Relaxed structures from a DFT study of an adlayer of IrCp on Ir(111)

They can include metastable forms and reference structures, such as a clean host or a free molecule. Learned potentials proposed many of the starting structures, and made any amorphous part.

A slab (C20H20Ir154), relaxed in rev-vdW-DF2 with the first 100 atoms held:
194
Lattice="13.643 0 0 -6.8215 11.8152 0 0 0 32.5" pbc="T T F"
Ir 1.364 0.788 6
Ir 4.093 0.788 6
Ir 6.821 0.788 6
Ir 9.55 0.788 6
Ir 12.279 0.788 6
Ir 0 3.151 6
Ir 2.729 3.151 6
Ir 5.457 3.151 6
Ir 8.186 3.151 6
Ir 10.914 3.151 6
Ir -1.364 5.514 6
Ir 1.364 5.514 6
Ir 4.093 5.514 6
Ir 6.822 5.514 6
Ir 9.55 5.514 6
Ir -2.729 7.877 6
Ir 0 7.877 6
Ir 2.729 7.877 6
Ir 5.457 7.877 6
Ir 8.186 7.877 6
Ir -4.093 10.24 6
Ir -1.364 10.24 6
Ir 1.364 10.24 6
Ir 4.093 10.24 6
Ir 6.822 10.24 6
Ir 0 0 8.228
Ir 2.729 0 8.228
Ir 5.457 0 8.228
Ir 8.186 0 8.228
Ir 10.914 0 8.228
Ir -1.364 2.363 8.228
Ir 1.364 2.363 8.228
Ir 4.093 2.363 8.228
Ir 6.822 2.363 8.228
Ir 9.55 2.363 8.228
Ir -2.729 4.726 8.228
Ir 0 4.726 8.228
Ir 2.729 4.726 8.228
Ir 5.457 4.726 8.228
Ir 8.186 4.726 8.228
Ir -4.093 7.089 8.228
Ir -1.364 7.089 8.228
Ir 1.364 7.089 8.228
Ir 4.093 7.089 8.228
Ir 6.821 7.089 8.228
Ir -5.457 9.452 8.228
Ir -2.729 9.452 8.228
Ir 0 9.452 8.228
Ir 2.729 9.452 8.228
Ir 5.457 9.452 8.228
Ir 0 1.575 10.456
Ir 2.729 1.575 10.456
Ir 5.457 1.575 10.456
Ir 8.186 1.575 10.456
Ir 10.914 1.575 10.456
Ir -1.364 3.938 10.456
Ir 1.364 3.938 10.456
Ir 4.093 3.938 10.456
Ir 6.822 3.938 10.456
Ir 9.55 3.938 10.456
Ir -2.729 6.301 10.456
Ir 0 6.301 10.456
Ir 2.729 6.301 10.456
Ir 5.457 6.301 10.456
Ir 8.186 6.301 10.456
Ir -4.093 8.665 10.456
Ir -1.364 8.665 10.456
Ir 1.364 8.665 10.456
Ir 4.093 8.665 10.456
Ir 6.821 8.665 10.456
Ir -5.457 11.027 10.456
Ir -2.729 11.027 10.456
Ir 0 11.027 10.456
Ir 2.729 11.027 10.456
Ir 5.457 11.027 10.456
Ir 1.364 0.788 12.684
Ir 4.093 0.788 12.684
Ir 6.821 0.788 12.684
Ir 9.55 0.788 12.684
Ir 12.279 0.788 12.684
Ir 0 3.151 12.684
Ir 2.729 3.151 12.684
Ir 5.457 3.151 12.684
Ir 8.186 3.151 12.684
Ir 10.914 3.151 12.684
Ir -1.364 5.514 12.684
Ir 1.364 5.514 12.684
Ir 4.093 5.514 12.684
Ir 6.822 5.514 12.684
Ir 9.55 5.514 12.684
Ir -2.729 7.877 12.684
Ir 0 7.877 12.684
Ir 2.729 7.877 12.684
Ir 5.457 7.877 12.684
Ir 8.186 7.877 12.684
Ir -4.093 10.24 12.684
Ir -1.364 10.24 12.684
Ir 1.364 10.24 12.684
Ir 4.093 10.24 12.684
Ir 6.822 10.24 12.684
Ir -0.001 0.006 14.919
Ir 5.444 0.003 14.91
Ir 8.193 0.003 14.91
Ir 10.917 -0.001 14.901
Ir 1.367 2.351 14.908
Ir 4.099 2.361 14.917
Ir 6.814 2.367 14.903
Ir 9.553 2.353 14.908
Ir 12.279 2.354 14.904
Ir -2.722 4.734 14.908
Ir -0.007 4.733 14.911
Ir 2.741 4.726 14.901
Ir 5.458 4.724 14.901
Ir 8.176 4.728 14.908
Ir -4.087 7.095 14.902
Ir -1.365 7.09 14.902
Ir 1.358 7.09 14.901
Ir 4.095 7.086 14.902
Ir 6.819 7.08 14.912
Ir -2.733 9.45 14.918
Ir -0.006 9.441 14.904
Ir -5.448 9.461 14.907
Ir 2.732 9.457 14.903
Ir 5.451 9.462 14.904
Ir -4.092 11.814 14.907
Ir -0.002 1.598 17.081
Ir 5.475 1.568 17.082
Ir 8.166 1.586 17.078
Ir 10.914 1.645 17.144
Ir 2.729 1.66 17.13
Ir -1.365 3.915 17.084
Ir 1.374 3.941 17.087
Ir 6.88 3.903 17.146
Ir 9.547 3.935 17.089
Ir -2.793 6.267 17.143
Ir 0.072 6.262 17.116
Ir 2.71 6.316 17.078
Ir 8.209 6.313 17.081
Ir 5.458 6.375 17.114
Ir -4.109 8.649 17.081
Ir 4.089 8.641 17.082
Ir 1.384 8.671 17.084
Ir 6.813 8.672 17.093
Ir -5.527 10.986 17.136
Ir -2.659 10.982 17.141
Ir -0.002 11.022 17.093
Ir 2.661 10.988 17.115
Ir 4.055 3.921 17.157
Ir -1.364 8.707 17.154
Ir 5.5 11 17.155
Ir 2.725 0.011 19.071
Ir 10.839 0.003 19.096
Ir 5.514 4.796 19.105
Ir -1.324 6.986 19.097
H -0.136 4.746 20.545
H 7.341 6.589 20.52
H 1.538 11.239 20.528
H 4.694 7.159 20.615
H 9.342 1.94 20.717
C 6.545 5.882 20.743
C 2.57 11.506 20.745
C 9.912 1.023 20.843
H 2.863 2.388 20.759
H -2.808 5.122 20.808
C -0.63 5.692 20.755
C 5.139 6.182 20.792
H 1.079 7.163 20.779
C 3.911 0.398 20.914
C 1.588 0.543 20.915
H 4.966 0.657 20.855
H 0.583 0.948 20.854
C 2.802 1.308 20.863
H 7.636 3.925 20.944
C -2.045 5.893 20.887
C 0.012 6.973 20.876
H 3.589 9.501 20.874
C 3.658 10.585 20.921
C 6.696 4.471 20.954
H -2.858 9.967 20.961
H -5.56 10.124 20.964
C -3.442 10.88 20.966
C -4.874 10.967 20.964
C 11.328 0.93 21.064
H 3.349 4.864 21.133
C 4.428 4.965 21.051
C -2.28 7.293 21.101
C -1.008 7.961 21.074
C 4.857 11.352 21.1
H 12.008 1.773 21.161
C 5.393 3.905 21.16
H -3.255 7.757 21.224
H -0.834 9.029 21.184
H 5.852 10.943 21.247
H 5.179 2.86 21.354

A slab (C20H20Ir154), relaxed in rev-vdW-DF2 with the first 100 atoms held:
194
Lattice="13.643 0 0 -6.8215 11.8152 0 0 0 32.5" pbc="T T F"
Ir 1.364 0.788 6
Ir 4.093 0.788 6
Ir 6.821 0.788 6
Ir 9.55 0.788 6
Ir 12.279 0.788 6
Ir 0 3.151 6
Ir 2.729 3.151 6
Ir 5.457 3.151 6
Ir 8.186 3.151 6
Ir 10.914 3.151 6
Ir -1.364 5.514 6
Ir 1.364 5.514 6
Ir 4.093 5.514 6
Ir 6.822 5.514 6
Ir 9.55 5.514 6
Ir -2.729 7.877 6
Ir 0 7.877 6
Ir 2.729 7.877 6
Ir 5.457 7.877 6
Ir 8.186 7.877 6
Ir -4.093 10.24 6
Ir -1.364 10.24 6
Ir 1.364 10.24 6
Ir 4.093 10.24 6
Ir 6.822 10.24 6
Ir 0 0 8.228
Ir 2.729 0 8.228
Ir 5.457 0 8.228
Ir 8.186 0 8.228
Ir 10.914 0 8.228
Ir -1.364 2.363 8.228
Ir 1.364 2.363 8.228
Ir 4.093 2.363 8.228
Ir 6.822 2.363 8.228
Ir 9.55 2.363 8.228
Ir -2.729 4.726 8.228
Ir 0 4.726 8.228
Ir 2.729 4.726 8.228
Ir 5.457 4.726 8.228
Ir 8.186 4.726 8.228
Ir -4.093 7.089 8.228
Ir -1.364 7.089 8.228
Ir 1.364 7.089 8.228
Ir 4.093 7.089 8.228
Ir 6.821 7.089 8.228
Ir -5.457 9.452 8.228
Ir -2.729 9.452 8.228
Ir 0 9.452 8.228
Ir 2.729 9.452 8.228
Ir 5.457 9.452 8.228
Ir 0 1.575 10.456
Ir 2.729 1.575 10.456
Ir 5.457 1.575 10.456
Ir 8.186 1.575 10.456
Ir 10.914 1.575 10.456
Ir -1.364 3.938 10.456
Ir 1.364 3.938 10.456
Ir 4.093 3.938 10.456
Ir 6.822 3.938 10.456
Ir 9.55 3.938 10.456
Ir -2.729 6.301 10.456
Ir 0 6.301 10.456
Ir 2.729 6.301 10.456
Ir 5.457 6.301 10.456
Ir 8.186 6.301 10.456
Ir -4.093 8.665 10.456
Ir -1.364 8.665 10.456
Ir 1.364 8.665 10.456
Ir 4.093 8.665 10.456
Ir 6.821 8.665 10.456
Ir -5.457 11.027 10.456
Ir -2.729 11.027 10.456
Ir 0 11.027 10.456
Ir 2.729 11.027 10.456
Ir 5.457 11.027 10.456
Ir 1.364 0.788 12.684
Ir 4.093 0.788 12.684
Ir 6.821 0.788 12.684
Ir 9.55 0.788 12.684
Ir 12.279 0.788 12.684
Ir 0 3.151 12.684
Ir 2.729 3.151 12.684
Ir 5.457 3.151 12.684
Ir 8.186 3.151 12.684
Ir 10.914 3.151 12.684
Ir -1.364 5.514 12.684
Ir 1.364 5.514 12.684
Ir 4.093 5.514 12.684
Ir 6.822 5.514 12.684
Ir 9.55 5.514 12.684
Ir -2.729 7.877 12.684
Ir 0 7.877 12.684
Ir 2.729 7.877 12.684
Ir 5.457 7.877 12.684
Ir 8.186 7.877 12.684
Ir -4.093 10.24 12.684
Ir -1.364 10.24 12.684
Ir 1.364 10.24 12.684
Ir 4.093 10.24 12.684
Ir 6.822 10.24 12.684
Ir 2.731 0.009 14.914
Ir 5.454 0.005 14.904
Ir 8.193 0.005 14.91
Ir 10.915 0 14.9
Ir 13.632 0.005 14.905
Ir 1.371 2.36 14.914
Ir 4.104 2.369 14.905
Ir 6.811 2.366 14.918
Ir 9.549 2.354 14.909
Ir 12.276 2.357 14.906
Ir -2.722 4.731 14.907
Ir -0.003 4.731 14.909
Ir 2.743 4.719 14.915
Ir 5.459 4.714 14.902
Ir 8.18 4.726 14.903
Ir -4.086 7.09 14.899
Ir -1.362 7.088 14.9
Ir 1.358 7.09 14.908
Ir 4.098 7.085 14.911
Ir 6.813 7.082 14.915
Ir -5.454 9.449 14.892
Ir -2.726 9.445 14.898
Ir -0.002 9.444 14.908
Ir 2.732 9.457 14.906
Ir 5.448 9.459 14.904
Ir 0.019 1.585 17.083
Ir 2.733 1.58 17.105
Ir 8.172 1.583 17.078
Ir 10.918 1.647 17.136
Ir -1.366 3.917 17.087
Ir 6.856 3.913 17.15
Ir 9.544 3.937 17.09
Ir 1.346 3.952 17.084
Ir -2.792 6.272 17.135
Ir 0.055 6.272 17.13
Ir 2.706 6.312 17.082
Ir 5.454 6.301 17.107
Ir 8.212 6.32 17.066
Ir 4.096 8.643 17.082
Ir -4.112 8.677 17.082
Ir -1.371 8.734 17.137
Ir 1.381 8.679 17.087
Ir 6.818 8.673 17.083
Ir -5.465 11.025 17.081
Ir -2.732 10.997 17.069
Ir -0.002 11.036 17.09
Ir 2.669 10.989 17.136
Ir 5.527 10.987 17.137
Ir 5.489 1.56 17.159
Ir 4.044 3.977 17.238
Ir -1.364 7.086 19.09
Ir 4.104 11.805 19.084
Ir 4.128 2.345 19.261
Ir 5.549 4.714 19.251
H 2.063 0.169 19.611
H 7.531 6.899 19.607
H 4.931 7.472 20.089
H -2.172 11.384 20.093
C 2.759 0.777 20.186
C 6.846 6.288 20.195
C 4.123 0.45 20.458
C 5.46 6.594 20.454
H 1.525 2.585 20.718
H 8.585 0.362 20.817
C 2.471 2.052 20.783
H 10.486 2.293 20.846
H 8.096 4.51 20.761
H -1.467 4.726 20.845
C 7.146 5.036 20.812
H 0.833 6.164 20.78
C 9.658 0.201 20.9
C 10.665 1.222 20.909
C -1.388 5.808 20.915
C -0.171 6.571 20.878
H 0.189 8.796 20.918
H 3.016 9.769 20.903
C 3.501 10.742 20.938
C 11.951 0.585 20.977
H 12.916 1.086 20.978
H -3.54 6.479 20.981
C -2.483 6.736 20.974
C -0.511 7.964 20.951
C -1.943 8.066 21.004
H -2.521 8.986 21.036
H 5.694 10.22 20.988
C 4.916 10.98 20.978
C 4.688 1.515 21.233
C 4.919 5.555 21.27
C 3.649 2.496 21.448
C 5.96 4.583 21.468
H 5.705 1.542 21.612
H 3.902 5.516 21.649
H 3.722 3.398 22.042
H 5.892 3.675 22.055

A slab (C20H20Ir154), relaxed in rev-vdW-DF2 with the first 100 atoms held:
194
Lattice="13.643 0 0 -6.8215 11.8152 0 0 0 32.5" pbc="T T F"
Ir 1.364 0.788 6
Ir 4.093 0.788 6
Ir 6.821 0.788 6
Ir 9.55 0.788 6
Ir 12.279 0.788 6
Ir 0 3.151 6
Ir 2.729 3.151 6
Ir 5.457 3.151 6
Ir 8.186 3.151 6
Ir 10.914 3.151 6
Ir -1.364 5.514 6
Ir 1.364 5.514 6
Ir 4.093 5.514 6
Ir 6.822 5.514 6
Ir 9.55 5.514 6
Ir -2.729 7.877 6
Ir 0 7.877 6
Ir 2.729 7.877 6
Ir 5.457 7.877 6
Ir 8.186 7.877 6
Ir -4.093 10.24 6
Ir -1.364 10.24 6
Ir 1.364 10.24 6
Ir 4.093 10.24 6
Ir 6.822 10.24 6
Ir 0 0 8.228
Ir 2.729 0 8.228
Ir 5.457 0 8.228
Ir 8.186 0 8.228
Ir 10.914 0 8.228
Ir -1.364 2.363 8.228
Ir 1.364 2.363 8.228
Ir 4.093 2.363 8.228
Ir 6.822 2.363 8.228
Ir 9.55 2.363 8.228
Ir -2.729 4.726 8.228
Ir 0 4.726 8.228
Ir 2.729 4.726 8.228
Ir 5.457 4.726 8.228
Ir 8.186 4.726 8.228
Ir -4.093 7.089 8.228
Ir -1.364 7.089 8.228
Ir 1.364 7.089 8.228
Ir 4.093 7.089 8.228
Ir 6.821 7.089 8.228
Ir -5.457 9.452 8.228
Ir -2.729 9.452 8.228
Ir 0 9.452 8.228
Ir 2.729 9.452 8.228
Ir 5.457 9.452 8.228
Ir 0 1.575 10.456
Ir 2.729 1.575 10.456
Ir 5.457 1.575 10.456
Ir 8.186 1.575 10.456
Ir 10.914 1.575 10.456
Ir -1.364 3.938 10.456
Ir 1.364 3.938 10.456
Ir 4.093 3.938 10.456
Ir 6.822 3.938 10.456
Ir 9.55 3.938 10.456
Ir -2.729 6.301 10.456
Ir 0 6.301 10.456
Ir 2.729 6.301 10.456
Ir 5.457 6.301 10.456
Ir 8.186 6.301 10.456
Ir -4.093 8.665 10.456
Ir -1.364 8.665 10.456
Ir 1.364 8.665 10.456
Ir 4.093 8.665 10.456
Ir 6.821 8.665 10.456
Ir -5.457 11.027 10.456
Ir -2.729 11.027 10.456
Ir 0 11.027 10.456
Ir 2.729 11.027 10.456
Ir 5.457 11.027 10.456
Ir 1.364 0.788 12.684
Ir 4.093 0.788 12.684
Ir 6.821 0.788 12.684
Ir 9.55 0.788 12.684
Ir 12.279 0.788 12.684
Ir 0 3.151 12.684
Ir 2.729 3.151 12.684
Ir 5.457 3.151 12.684
Ir 8.186 3.151 12.684
Ir 10.914 3.151 12.684
Ir -1.364 5.514 12.684
Ir 1.364 5.514 12.684
Ir 4.093 5.514 12.684
Ir 6.822 5.514 12.684
Ir 9.55 5.514 12.684
Ir -2.729 7.877 12.684
Ir 0 7.877 12.684
Ir 2.729 7.877 12.684
Ir 5.457 7.877 12.684
Ir 8.186 7.877 12.684
Ir -4.093 10.24 12.684
Ir -1.364 10.24 12.684
Ir 1.364 10.24 12.684
Ir 4.093 10.24 12.684
Ir 6.822 10.24 12.684
Ir 2.735 0.008 14.912
Ir 5.451 0.006 14.906
Ir 8.196 0.001 14.908
Ir 13.631 0 14.905
Ir 1.369 2.363 14.903
Ir 4.095 2.363 14.901
Ir 6.815 2.368 14.904
Ir 9.552 2.356 14.911
Ir 12.278 2.358 14.901
Ir -2.722 4.736 14.903
Ir -0.003 4.732 14.901
Ir 2.735 4.715 14.902
Ir 5.461 4.722 14.917
Ir 8.177 4.736 14.909
Ir -4.095 7.095 14.919
Ir -1.364 7.089 14.902
Ir 1.355 7.092 14.911
Ir 4.104 7.093 14.909
Ir 6.824 7.088 14.907
Ir -2.731 9.444 14.903
Ir -0.003 9.442 14.908
Ir 8.183 9.441 14.906
Ir 2.736 9.456 14.902
Ir 5.451 9.452 14.919
Ir 4.095 11.813 14.901
Ir 2.666 1.54 17.12
Ir 5.518 1.54 17.14
Ir 0.02 1.591 17.083
Ir 8.168 1.587 17.077
Ir 10.918 1.653 17.109
Ir -1.361 3.918 17.082
Ir 1.342 3.948 17.079
Ir 6.836 3.926 17.083
Ir 9.552 3.944 17.092
Ir -2.771 6.276 17.144
Ir 0.071 6.26 17.12
Ir 2.731 6.292 17.088
Ir 5.388 6.259 17.131
Ir -4.089 8.686 17.081
Ir -1.366 8.738 17.144
Ir 1.384 8.677 17.085
Ir 4.073 8.655 17.08
Ir 6.823 8.751 17.126
Ir -5.469 11.033 17.093
Ir -2.728 11.002 17.081
Ir 0.001 11.03 17.09
Ir 2.668 10.99 17.145
Ir 4.088 3.981 17.157
Ir 8.255 6.264 17.151
Ir 5.494 11.009 17.164
Ir 10.845 0.079 19.104
Ir 4.074 2.277 19.103
Ir -1.277 7.099 19.092
Ir 6.808 7.101 19.073
H 8.721 1.572 20.459
H 11.219 2.615 20.497
H -3.629 11.699 20.533
H 4.515 8.069 20.603
C 9.633 1.031 20.705
C 10.961 1.583 20.725
H 1.151 6.747 20.679
H 5.789 0.615 20.806
C 3.556 0.886 20.751
H 1.667 2.118 20.766
H -0.722 4.792 20.839
H 5.134 5.451 20.785
C 0.083 6.897 20.824
C 5.509 7.665 20.785
H -0.116 9.142 20.848
H 6.84 9.486 20.754
C 4.929 1.276 20.887
C 2.748 2.07 20.871
C -0.909 5.861 20.909
C 5.84 6.27 20.876
C -0.586 8.164 20.91
C 6.736 8.408 20.856
C 11.882 0.531 21.039
C 7.262 6.153 21.038
C -2.193 6.492 21.021
C 7.814 7.478 21.034
C -1.994 7.915 21.044
H 2.098 10.731 21.002
C 2.921 11.441 20.977
H 12.963 0.628 21.115
C 4.974 2.693 21.113
C 3.623 3.184 21.089
H 7.823 5.225 21.118
H -3.148 5.975 21.067
H 8.865 7.734 21.108
H -2.764 8.68 21.104
H 5.875 3.284 21.248
H 3.306 4.217 21.213
C 4.306 11.135 21.195
H 4.709 10.16 21.448

A slab (C20H20Ir154), relaxed in rev-vdW-DF2 with the first 100 atoms held:
194
Lattice="13.643 0 0 -6.8215 11.8152 0 0 0 32.5" pbc="T T F"
Ir 1.364 0.788 6
Ir 4.093 0.788 6
Ir 6.821 0.788 6
Ir 9.55 0.788 6
Ir 12.279 0.788 6
Ir 0 3.151 6
Ir 2.729 3.151 6
Ir 5.457 3.151 6
Ir 8.186 3.151 6
Ir 10.914 3.151 6
Ir -1.364 5.514 6
Ir 1.364 5.514 6
Ir 4.093 5.514 6
Ir 6.822 5.514 6
Ir 9.55 5.514 6
Ir -2.729 7.877 6
Ir 0 7.877 6
Ir 2.729 7.877 6
Ir 5.457 7.877 6
Ir 8.186 7.877 6
Ir -4.093 10.24 6
Ir -1.364 10.24 6
Ir 1.364 10.24 6
Ir 4.093 10.24 6
Ir 6.822 10.24 6
Ir 0 0 8.228
Ir 2.729 0 8.228
Ir 5.457 0 8.228
Ir 8.186 0 8.228
Ir 10.914 0 8.228
Ir -1.364 2.363 8.228
Ir 1.364 2.363 8.228
Ir 4.093 2.363 8.228
Ir 6.822 2.363 8.228
Ir 9.55 2.363 8.228
Ir -2.729 4.726 8.228
Ir 0 4.726 8.228
Ir 2.729 4.726 8.228
Ir 5.457 4.726 8.228
Ir 8.186 4.726 8.228
Ir -4.093 7.089 8.228
Ir -1.364 7.089 8.228
Ir 1.364 7.089 8.228
Ir 4.093 7.089 8.228
Ir 6.821 7.089 8.228
Ir -5.457 9.452 8.228
Ir -2.729 9.452 8.228
Ir 0 9.452 8.228
Ir 2.729 9.452 8.228
Ir 5.457 9.452 8.228
Ir 0 1.575 10.456
Ir 2.729 1.575 10.456
Ir 5.457 1.575 10.456
Ir 8.186 1.575 10.456
Ir 10.914 1.575 10.456
Ir -1.364 3.938 10.456
Ir 1.364 3.938 10.456
Ir 4.093 3.938 10.456
Ir 6.822 3.938 10.456
Ir 9.55 3.938 10.456
Ir -2.729 6.301 10.456
Ir 0 6.301 10.456
Ir 2.729 6.301 10.456
Ir 5.457 6.301 10.456
Ir 8.186 6.301 10.456
Ir -4.093 8.665 10.456
Ir -1.364 8.665 10.456
Ir 1.364 8.665 10.456
Ir 4.093 8.665 10.456
Ir 6.821 8.665 10.456
Ir -5.457 11.027 10.456
Ir -2.729 11.027 10.456
Ir 0 11.027 10.456
Ir 2.729 11.027 10.456
Ir 5.457 11.027 10.456
Ir 1.364 0.788 12.684
Ir 4.093 0.788 12.684
Ir 6.821 0.788 12.684
Ir 9.55 0.788 12.684
Ir 12.279 0.788 12.684
Ir 0 3.151 12.684
Ir 2.729 3.151 12.684
Ir 5.457 3.151 12.684
Ir 8.186 3.151 12.684
Ir 10.914 3.151 12.684
Ir -1.364 5.514 12.684
Ir 1.364 5.514 12.684
Ir 4.093 5.514 12.684
Ir 6.822 5.514 12.684
Ir 9.55 5.514 12.684
Ir -2.729 7.877 12.684
Ir 0 7.877 12.684
Ir 2.729 7.877 12.684
Ir 5.457 7.877 12.684
Ir 8.186 7.877 12.684
Ir -4.093 10.24 12.684
Ir -1.364 10.24 12.684
Ir 1.364 10.24 12.684
Ir 4.093 10.24 12.684
Ir 6.822 10.24 12.684
Ir 0.012 0.003 14.907
Ir 5.457 0.005 14.917
Ir 8.185 0 14.902
Ir 10.906 0.003 14.911
Ir -1.357 2.366 14.903
Ir 1.358 2.362 14.919
Ir 4.09 2.351 14.907
Ir 6.82 2.355 14.901
Ir 9.546 2.353 14.909
Ir -2.719 4.728 14.908
Ir 0.002 4.724 14.901
Ir 2.717 4.726 14.903
Ir 5.464 4.732 14.911
Ir 8.18 4.733 14.908
Ir -1.363 7.081 14.911
Ir 1.362 7.084 14.903
Ir 4.098 7.089 14.902
Ir 6.824 7.089 14.902
Ir 9.543 7.094 14.905
Ir -5.452 9.449 14.918
Ir 5.465 9.441 14.902
Ir -2.737 9.461 14.909
Ir 0.007 9.462 14.905
Ir 2.726 9.457 14.902
Ir -4.093 11.814 14.907
Ir -0.02 1.566 17.082
Ir 5.461 1.596 17.079
Ir 8.182 1.641 17.147
Ir 10.934 1.586 17.083
Ir 2.726 1.655 17.129
Ir -1.428 3.9 17.14
Ir 4.081 3.941 17.092
Ir 6.823 3.91 17.081
Ir 9.55 3.94 17.09
Ir -2.748 6.311 17.079
Ir 2.748 6.317 17.082
Ir 5.392 6.261 17.115
Ir 8.245 6.266 17.145
Ir 0.002 6.377 17.118
Ir 1.369 8.643 17.084
Ir -4.078 8.651 17.083
Ir -1.36 8.666 17.093
Ir 4.072 8.673 17.078
Ir -5.527 10.987 17.146
Ir -2.654 10.985 17.134
Ir 2.798 10.985 17.113
Ir 5.461 11.018 17.087
Ir 1.408 3.917 17.155
Ir 6.818 8.708 17.155
Ir -0.039 11.005 17.154
Ir 8.282 0.001 19.101
Ir -0.054 4.786 19.097
Ir 6.784 7.001 19.099
Ir -4.082 11.809 19.073
H 5.431 4.85 20.537
H 3.912 11.077 20.495
H -1.821 6.611 20.553
H 4.895 1.07 20.743
H 9.927 1.839 20.69
H 0.85 7.053 20.712
C 2.903 11.412 20.728
C 9.298 0.963 20.829
H 2.52 2.352 20.782
H 8.122 5.027 20.811
C 5.992 5.756 20.752
C -1.061 5.861 20.76
C 0.356 6.093 20.84
H 4.393 7.346 20.777
C 3.923 0.599 20.86
C 2.659 1.278 20.875
H -2.246 3.953 20.866
C -1.282 4.452 20.915
C 7.417 5.852 20.89
C 5.443 7.079 20.876
H 1.755 9.481 20.888
H -2.424 10.205 20.866
C 1.76 10.567 20.93
C -3.162 11.002 20.915
C 1.617 0.295 20.98
H 0.547 0.483 20.985
H -5.097 9.863 21.031
C -4.583 10.817 20.999
C 7.882 0.965 21.073
C -0.011 3.817 21.117
C 1.004 4.833 21.059
C 7.753 7.232 21.102
C 6.532 7.991 21.075
C 0.62 11.415 21.126
H 7.258 1.85 21.177
H 2.076 4.682 21.154
H 8.759 7.623 21.226
H 6.437 9.069 21.183
H 0.15 2.753 21.264
H -0.396 11.077 21.302
